Relaxed structures from a DFT study of S on As's site at the As core of the 90° Shockley partial in GaAs (F-43m)

They can include metastable forms and reference structures, such as a clean host or a free molecule. Learned potentials proposed many of the starting structures, and made any amorphous part.

The defect in the dipole's cell (As287Ga288S, charge +1), relaxed in r2SCAN:
576
Lattice="19.6274 -19.6999 0.0151 21.968 19.6999 -0.0305 0 0 16.0337" pbc="T T T"
Ga 22.724 -15.999 0.01
As 15.682 -13.529 0.009
As 22.623 -13.541 0.007
Ga 18.005 -12.708 0.011
As 10.982 -10.251 0.021
As 17.972 -10.248 0.007
As 24.876 -10.24 0.001
Ga 20.292 -9.434 0.006
As 20.326 -6.974 0.006
As 27.198 -6.998 0.006
Ga 22.642 -6.152 0.004
Ga 29.496 -6.212 0.031
Ga 8.597 -6.115 0.017
Ga 15.706 -6.137 0
As 29.575 -3.754 0.005
As 8.504 -3.659 0.017
Ga 3.808 -2.867 0.014
Ga 18.193 -2.865 0.001
As 18.533 -0.421 0.001
Ga 1.104 0.415 0.021
As 35.446 2.827 0.001
As 21.139 2.874 -0.003
As 14.357 3.002 -0.01
Ga 23.467 3.711 -0.005
Ga 37.76 3.714 -0.014
Ga 16.639 3.75 0
As 30.603 6.102 0.028
As 16.709 6.186 0.006
As 23.58 6.164 -0.002
Ga 19.002 6.991 -0.001
Ga 25.91 6.977 0.002
Ga 32.94 6.961 -0.001
As 19.022 9.438 0.004
As 25.947 9.436 -0.001
Ga 14.428 10.2 0.025
Ga 21.32 10.265 -0.006
Ga 28.273 10.262 0.01
As 21.279 12.719 -0.009
As 28.247 12.725 -0.006
Ga 16.689 13.464 -0.01
Ga 23.583 13.543 -0.012
As 23.469 15.998 -0.023
Ga 18.838 16.8 -0.026
As 3.445 -0.416 0.076
Ga 7.907 0.395 0.058
Ga 30.588 3.616 0.082
As 14.405 12.641 0.072
Ga 31.878 -3.008 0.223
Ga 13.887 0.619 0.269
As 32.43 -0.624 0.725
Ga 11.643 0.607 1.302
As 34.722 -0.614 1.743
Ga 12.181 -6.047 1.943
As 12.244 -3.566 1.852
Ga 24.322 0.429 1.935
As 10.969 2.93 1.894
Ga 8.701 7.003 1.946
As 16.982 -16.815 2.01
Ga 19.289 -15.985 2.015
As 19.171 -13.533 2.012
As 26.044 -13.51 1.989
Ga 14.476 -12.74 2.015
Ga 21.477 -12.717 2.009
As 14.469 -10.258 2.009
As 21.439 -10.261 2.007
As 28.304 -10.264 1.991
Ga 30.611 -9.515 2.002
Ga 9.819 -9.386 2.029
Ga 16.805 -9.43 2.014
Ga 23.739 -9.437 2.008
As 30.605 -7.085 2.012
As 16.844 -6.962 2.018
As 23.767 -6.984 2.006
As 9.831 -6.895 2.016
Ga 19.18 -6.15 2.011
Ga 26.068 -6.179 2.006
As 5.022 -3.671 2.026
As 19.316 -3.69 2.014
As 26.168 -3.721 1.998
Ga 35.105 -3.033 2.009
Ga 21.653 -2.856 1.997
Ga 28.463 -2.928 2.01
Ga 14.688 -2.806 1.98
As 28.793 -0.476 1.95
As 21.972 -0.408 1.983
Ga 17.5 0.413 2.032
Ga 39.272 0.433 1.97
As 4.237 2.869 1.999
As 17.715 2.87 2.005
As 24.635 2.873 1.986
Ga 34.161 3.58 2.007
Ga 6.491 3.748 1.96
Ga 20.016 3.701 2.005
Ga 27.006 3.669 1.997
Ga 13.209 3.822 1.967
As 27.09 6.137 1.999
As 34.104 6.078 1.994
As 13.266 6.243 1.999
As 20.126 6.155 2.004
Ga 29.438 6.944 2.039
Ga 15.571 6.983 2.01
Ga 22.433 6.988 2.003
As 15.579 9.419 2.026
As 22.471 9.446 2.002
As 29.465 9.431 2.013
Ga 17.868 10.24 2.008
Ga 24.786 10.27 2.002
As 17.829 12.689 2.007
As 24.76 12.731 1.996
Ga 20.115 13.524 1.996
Ga 27.079 13.569 2.001
As 19.995 15.977 1.979
Ga 22.278 16.815 1.978
As 21.955 19.272 1.984
Ga 32.89 -6.306 2.117
Ga 7.344 -2.793 2.064
As 15.211 -0.395 2.061
Ga 4.646 0.42 2.065
As 31.711 2.775 2.136
As 32.854 -3.875 2.241
As 7.029 -0.34 2.202
Ga 31.035 0.405 2.453
As 11.755 -0.36 3.632
Ga 11.193 -2.749 3.912
As 38.075 -0.429 3.912
Ga 27.644 0.409 3.904
Ga 35.698 0.421 3.88
Ga 9.857 3.796 3.924
As 9.844 6.229 3.942
As 20.439 -16.825 4.017
Ga 22.732 -15.998 4.021
As 15.679 -13.54 4.014
As 22.617 -13.547 4.014
Ga 18.003 -12.716 4.014
Ga 24.908 -12.728 4.007
As 10.984 -10.259 4.026
As 17.973 -10.258 4.013
As 24.863 -10.28 4.008
Ga 27.156 -9.486 3.998
Ga 13.308 -9.383 4.005
Ga 20.291 -9.441 4.011
As 20.328 -6.983 4.01
As 27.156 -7.05 4.006
As 13.328 -6.895 3.983
Ga 29.461 -6.336 4.012
Ga 22.639 -6.154 4.007
Ga 15.685 -6.105 4.02
Ga 8.675 -6 4.027
As 29.461 -3.92 3.999
As 36.234 -3.768 4.032
As 22.764 -3.698 4.003
As 15.787 -3.639 4.03
As 8.7 -3.493 4.031
Ga 3.78 -2.879 4.019
Ga 25.073 -2.872 3.998
Ga 18.171 -2.847 4.017
As 3.44 -0.424 4.017
As 25.348 -0.421 3.973
Ga 1.125 0.42 3.994
Ga 14.052 0.399 4.047
Ga 20.872 0.423 4.023
As 28.15 2.828 4.024
As 14.281 2.875 3.957
As 21.154 2.873 4.003
As 35.418 2.862 3.995
As 7.573 2.995 3.989
Ga 16.576 3.684 4.002
Ga 23.484 3.704 3.996
Ga 37.759 3.703 3.977
As 16.678 6.14 4.012
As 23.595 6.164 4
Ga 32.944 6.95 4.008
Ga 12.133 7.014 4.003
Ga 18.977 6.962 4.006
Ga 25.926 6.985 4.002
As 12.126 9.443 4.01
As 19.008 9.415 4.008
As 25.971 9.455 4.001
Ga 14.436 10.191 4.039
Ga 21.306 10.251 4.005
Ga 28.302 10.301 4.009
As 21.268 12.707 4
As 28.307 12.785 3.999
Ga 16.688 13.482 4.02
Ga 23.571 13.532 3.996
As 23.448 15.985 3.987
Ga 18.849 16.819 3.98
As 18.526 -0.404 4.075
Ga 30.571 3.617 4.13
As 30.598 6.101 4.072
As 14.421 12.621 4.079
Ga 31.668 -3.04 4.239
Ga 8.068 0.605 4.288
As 31.157 -0.638 4.767
Ga 10.307 0.597 5.327
As 28.855 -0.623 5.761
As 34.779 -0.477 5.926
Ga 39.25 0.421 5.928
As 10.939 2.922 5.906
As 16.96 -16.823 6.016
Ga 19.275 -15.996 6.02
As 19.162 -13.541 6.021
As 26.042 -13.508 6.025
Ga 14.513 -12.697 6.018
Ga 21.47 -12.726 6.02
As 21.431 -10.269 6.018
As 28.306 -10.265 6.001
As 14.488 -10.23 6.006
Ga 30.606 -9.489 6.03
Ga 9.82 -9.39 6.03
Ga 16.82 -9.42 6.015
Ga 23.731 -9.448 6.009
As 30.604 -7.056 6.036
As 16.858 -6.961 6.01
As 23.753 -6.997 6.013
As 9.83 -6.9 6.028
Ga 26.054 -6.207 6.007
Ga 19.191 -6.15 6.014
Ga 12.178 -6.049 6.007
As 26.128 -3.76 6.011
As 4.997 -3.701 6.014
As 19.327 -3.694 6.011
As 12.232 -3.563 6.005
Ga 28.419 -3.022 5.984
Ga 21.662 -2.861 6.013
Ga 35.079 -2.94 6.019
Ga 7.305 -2.812 6.013
As 21.99 -0.415 6.019
Ga 24.304 0.441 5.997
As 4.233 2.874 6.013
As 17.693 2.866 6.011
As 24.62 2.883 6.01
Ga 13.227 3.715 5.972
Ga 20.009 3.689 6.003
Ga 26.976 3.694 6.004
Ga 34.24 3.698 6.037
Ga 6.498 3.75 6.018
As 20.121 6.148 6.008
As 13.252 6.168 5.995
As 27.079 6.155 6.015
As 34.158 6.158 6.011
Ga 8.706 6.994 5.963
Ga 15.551 6.957 6.018
Ga 22.432 6.977 6.003
Ga 29.421 6.974 6.049
As 15.571 9.401 6.04
As 22.468 9.434 6.006
As 29.458 9.45 6.022
Ga 17.866 10.221 6.013
Ga 24.783 10.256 6.004
As 17.836 12.668 6.012
As 24.75 12.715 5.999
Ga 20.115 13.53 6.003
Ga 27.067 13.546 5.997
As 19.996 15.987 5.993
Ga 22.282 16.825 5.992
As 21.972 19.285 5.965
Ga 32.898 -6.293 6.091
Ga 14.644 -2.778 6.055
As 6.748 -0.403 6.094
Ga 4.468 0.411 6.054
Ga 17.323 0.421 6.071
As 31.911 2.83 6.149
As 32.867 -3.859 6.167
As 14.931 -0.328 6.197
Ga 32.557 0.454 6.447
As 10.198 -0.388 7.636
Ga 10.816 -2.774 7.912
As 25.507 -0.419 7.941
Ga 27.897 0.407 7.894
Ga 35.933 0.395 7.881
Ga 9.872 3.768 7.926
As 20.431 -16.826 8.026
Ga 22.724 -15.999 8.026
As 15.683 -13.528 8.027
As 22.623 -13.541 8.024
Ga 18.006 -12.707 8.028
Ga 24.905 -12.685 8.016
As 10.983 -10.249 8.038
As 17.972 -10.247 8.025
As 24.876 -10.239 8.016
Ga 13.317 -9.412 8.014
Ga 20.292 -9.433 8.023
Ga 27.178 -9.447 8.002
As 20.327 -6.973 8.024
As 27.198 -6.996 8.011
As 13.357 -6.94 7.99
Ga 22.643 -6.151 8.018
Ga 29.496 -6.211 8.025
Ga 8.597 -6.115 8.034
Ga 15.706 -6.136 8.017
As 29.575 -3.753 8.034
As 36.209 -3.792 8.016
As 8.504 -3.659 8.033
As 15.835 -3.68 8.011
As 22.78 -3.69 8.025
Ga 3.808 -2.867 8.031
Ga 18.193 -2.865 8.017
Ga 25.099 -2.858 8.012
As 18.534 -0.421 8.017
As 38.225 -0.435 7.966
Ga 1.104 0.415 8.038
Ga 20.851 0.426 7.999
As 28.188 2.847 7.989
As 35.448 2.83 8.019
As 7.629 2.877 7.999
As 21.139 2.873 8.012
As 14.357 3.002 8.007
Ga 23.467 3.711 8.009
Ga 37.762 3.715 8.004
Ga 16.639 3.75 8.016
As 30.603 6.105 8.047
As 9.839 6.204 7.963
As 16.709 6.186 8.022
As 23.581 6.164 8.014
Ga 12.133 6.984 7.997
Ga 19.002 6.991 8.014
Ga 25.91 6.976 8.018
Ga 32.941 6.963 8.015
As 12.126 9.422 8.012
As 19.023 9.438 8.019
As 25.948 9.436 8.015
Ga 14.427 10.201 8.045
Ga 21.32 10.265 8.01
Ga 28.273 10.262 8.027
As 21.28 12.72 8.007
As 28.247 12.725 8.01
Ga 16.688 13.466 8.01
Ga 23.583 13.543 8.004
As 23.47 15.998 7.995
Ga 18.838 16.8 8.002
As 3.445 -0.416 8.094
Ga 7.907 0.395 8.075
Ga 30.587 3.621 8.099
As 14.403 12.643 8.084
Ga 31.878 -3.003 8.217
Ga 13.887 0.619 8.285
As 32.434 -0.621 8.728
Ga 11.643 0.607 9.319
As 34.719 -0.609 9.759
As 12.243 -3.566 9.868
Ga 24.318 0.434 9.946
As 10.969 2.929 9.911
As 16.985 -16.813 10.028
Ga 19.291 -15.983 10.032
As 19.173 -13.531 10.029
As 26.046 -13.506 10.005
Ga 14.477 -12.74 10.032
Ga 21.479 -12.715 10.026
As 14.469 -10.258 10.026
As 21.442 -10.259 10.025
As 28.304 -10.257 10.005
Ga 30.606 -9.501 10.03
Ga 9.819 -9.386 10.046
Ga 16.805 -9.43 10.031
Ga 23.743 -9.437 10.023
As 30.603 -7.053 10.027
As 16.843 -6.962 10.036
As 23.767 -6.982 10.023
As 9.831 -6.896 10.033
Ga 26.069 -6.187 10.008
Ga 19.179 -6.15 10.028
Ga 12.181 -6.048 9.96
As 5.023 -3.67 10.043
As 19.31 -3.689 10.033
As 26.175 -3.729 10.038
Ga 35.088 -3.026 10.04
Ga 21.643 -2.853 10.017
Ga 28.455 -2.918 10
Ga 14.686 -2.807 9.995
As 28.798 -0.476 9.981
As 21.969 -0.406 10.001
Ga 17.499 0.413 10.047
Ga 39.273 0.434 9.987
As 4.238 2.871 10.015
As 17.715 2.87 10.02
As 24.633 2.877 10.004
Ga 34.164 3.581 10.024
Ga 20.015 3.701 10.02
Ga 27.004 3.672 10.012
Ga 6.492 3.751 9.977
Ga 13.21 3.819 9.986
As 27.088 6.139 10.017
As 34.104 6.078 10.011
As 13.268 6.24 10.018
As 20.126 6.155 10.019
Ga 8.703 7.006 9.963
Ga 15.573 6.981 10.027
Ga 22.433 6.989 10.019
As 15.582 9.418 10.042
As 22.471 9.446 10.017
As 29.464 9.432 10.031
Ga 17.872 10.238 10.025
Ga 24.787 10.271 10.018
As 17.832 12.687 10.023
As 24.761 12.732 10.012
Ga 20.118 13.524 10.013
Ga 27.08 13.569 10.018
As 20 15.977 10.001
Ga 22.282 16.817 9.997
As 21.956 19.274 10.002
Ga 32.9 -6.311 10.133
Ga 7.345 -2.793 10.08
As 15.21 -0.397 10.076
Ga 4.647 0.422 10.082
Ga 29.436 6.946 10.057
As 7.03 -0.34 10.219
As 31.711 2.776 10.155
As 32.82 -3.878 10.254
Ga 31.048 0.405 10.455
As 11.755 -0.361 11.649
Ga 11.193 -2.75 11.929
As 38.074 -0.428 11.929
Ga 27.63 0.415 11.917
Ga 35.698 0.423 11.896
Ga 9.857 3.796 11.94
As 20.443 -16.821 12.034
Ga 22.736 -15.993 12.037
As 15.679 -13.54 12.031
As 22.624 -13.54 12.031
Ga 18.004 -12.716 12.031
Ga 24.916 -12.718 12.024
As 10.983 -10.26 12.043
As 17.974 -10.257 12.03
As 24.875 -10.264 12.025
Ga 27.173 -9.473 12.016
Ga 13.307 -9.384 12.022
Ga 20.292 -9.44 12.028
As 20.328 -6.982 12.027
As 27.16 -7.019 12.024
As 13.326 -6.896 12
Ga 29.469 -6.342 12.037
Ga 22.639 -6.154 12.024
Ga 15.683 -6.106 12.037
Ga 8.675 -6 12.044
S 29.464 -3.896 12.026
As 36.23 -3.77 12.049
As 22.759 -3.697 12.02
As 15.781 -3.64 12.046
As 8.7 -3.493 12.047
Ga 3.784 -2.878 12.035
Ga 25.062 -2.863 12.018
Ga 18.162 -2.846 12.034
As 3.442 -0.423 12.034
As 25.338 -0.416 11.99
Ga 1.127 0.423 12.011
Ga 20.867 0.426 12.039
As 28.146 2.83 12.041
As 14.283 2.871 11.973
As 21.151 2.875 12.02
As 35.42 2.862 12.012
As 7.573 2.996 12.006
Ga 16.578 3.683 12.018
Ga 23.48 3.707 12.012
Ga 37.761 3.704 11.994
As 16.68 6.138 12.029
As 9.845 6.23 11.959
As 23.594 6.167 12.017
Ga 32.943 6.948 12.025
Ga 12.134 7.013 12.02
Ga 18.979 6.96 12.023
Ga 25.925 6.989 12.018
As 12.129 9.446 12.026
As 19.011 9.413 12.024
As 25.97 9.457 12.017
Ga 21.308 10.25 12.022
Ga 28.302 10.302 12.027
As 21.271 12.706 12.017
As 28.307 12.785 12.016
Ga 16.694 13.479 12.035
Ga 23.573 13.532 12.013
As 23.453 15.986 12.003
Ga 18.848 16.821 11.996
As 18.522 -0.403 12.092
Ga 14.053 0.396 12.064
Ga 30.569 3.615 12.147
As 30.597 6.098 12.089
Ga 14.441 10.186 12.054
As 14.427 12.618 12.095
Ga 31.667 -3.031 12.255
Ga 8.069 0.606 12.305
As 31.144 -0.644 12.775
Ga 10.308 0.597 13.344
As 28.854 -0.622 13.762
As 34.778 -0.48 13.94
Ga 39.251 0.422 13.945
As 10.94 2.921 13.922
As 16.962 -16.823 14.032
Ga 19.276 -15.995 14.036
As 19.163 -13.54 14.038
As 26.044 -13.505 14.042
Ga 14.511 -12.7 14.035
Ga 21.472 -12.724 14.037
As 21.433 -10.268 14.035
As 28.307 -10.26 14.021
As 14.486 -10.233 14.023
Ga 30.603 -9.482 14.038
Ga 9.819 -9.391 14.047
Ga 16.818 -9.422 14.032
Ga 23.733 -9.448 14.028
As 16.856 -6.962 14.027
As 23.752 -6.996 14.03
As 9.83 -6.901 14.045
Ga 26.053 -6.218 14.041
Ga 12.177 -6.05 14.024
Ga 19.189 -6.15 14.03
As 26.143 -3.771 14.005
As 4.998 -3.7 14.031
As 19.319 -3.694 14.026
As 12.23 -3.563 14.022
Ga 28.425 -3.01 14.02
Ga 21.651 -2.859 14.028
Ga 35.064 -2.942 14.024
Ga 7.306 -2.812 14.031
As 21.984 -0.413 14.035
Ga 24.296 0.446 14.016
As 4.234 2.876 14.03
As 17.693 2.866 14.029
As 24.615 2.887 14.025
Ga 13.229 3.711 13.987
Ga 20.009 3.689 14.022
Ga 26.97 3.701 14.018
Ga 6.499 3.752 14.035
As 20.121 6.148 14.026
As 13.255 6.163 14.007
As 27.077 6.159 14.03
As 34.154 6.151 14.028
Ga 8.708 6.996 13.979
Ga 15.553 6.955 14.034
Ga 22.432 6.977 14.021
As 22.468 9.435 14.024
As 29.458 9.45 14.039
Ga 17.869 10.218 14.029
Ga 24.784 10.257 14.022
As 17.839 12.665 14.028
As 24.751 12.715 14.016
Ga 20.118 13.529 14.019
Ga 27.067 13.546 14.014
As 20 15.987 14.004
Ga 22.285 16.826 14.006
As 21.973 19.286 13.98
As 30.606 -7.034 14.061
Ga 32.912 -6.302 14.109
Ga 14.642 -2.779 14.073
As 6.749 -0.403 14.111
Ga 4.469 0.412 14.071
Ga 17.323 0.421 14.089
Ga 34.236 3.69 14.053
Ga 29.421 6.974 14.066
As 15.575 9.398 14.056
As 32.842 -3.868 14.187
As 14.931 -0.329 14.214
As 31.906 2.812 14.162
Ga 32.558 0.434 14.476
As 10.198 -0.388 15.653
Ga 10.816 -2.774 15.93
Ga 27.881 0.416 15.929
Ga 35.93 0.393 15.901
Ga 9.872 3.767 15.941
As 20.431 -16.826 16.043
Ga 24.905 -12.685 16.034
Ga 13.317 -9.413 16.031
Ga 27.179 -9.449 16.027
As 13.357 -6.941 16.007
As 36.21 -3.795 16.014
As 15.835 -3.681 16.029
As 22.78 -3.691 16.026
Ga 25.101 -2.863 16.022
As 25.5 -0.422 15.952
As 38.223 -0.435 15.98
Ga 20.85 0.426 16.019
As 7.629 2.877 16.015
As 28.185 2.851 15.994
As 9.839 6.203 15.978
Ga 12.134 6.982 16.006
As 12.128 9.419 16.016
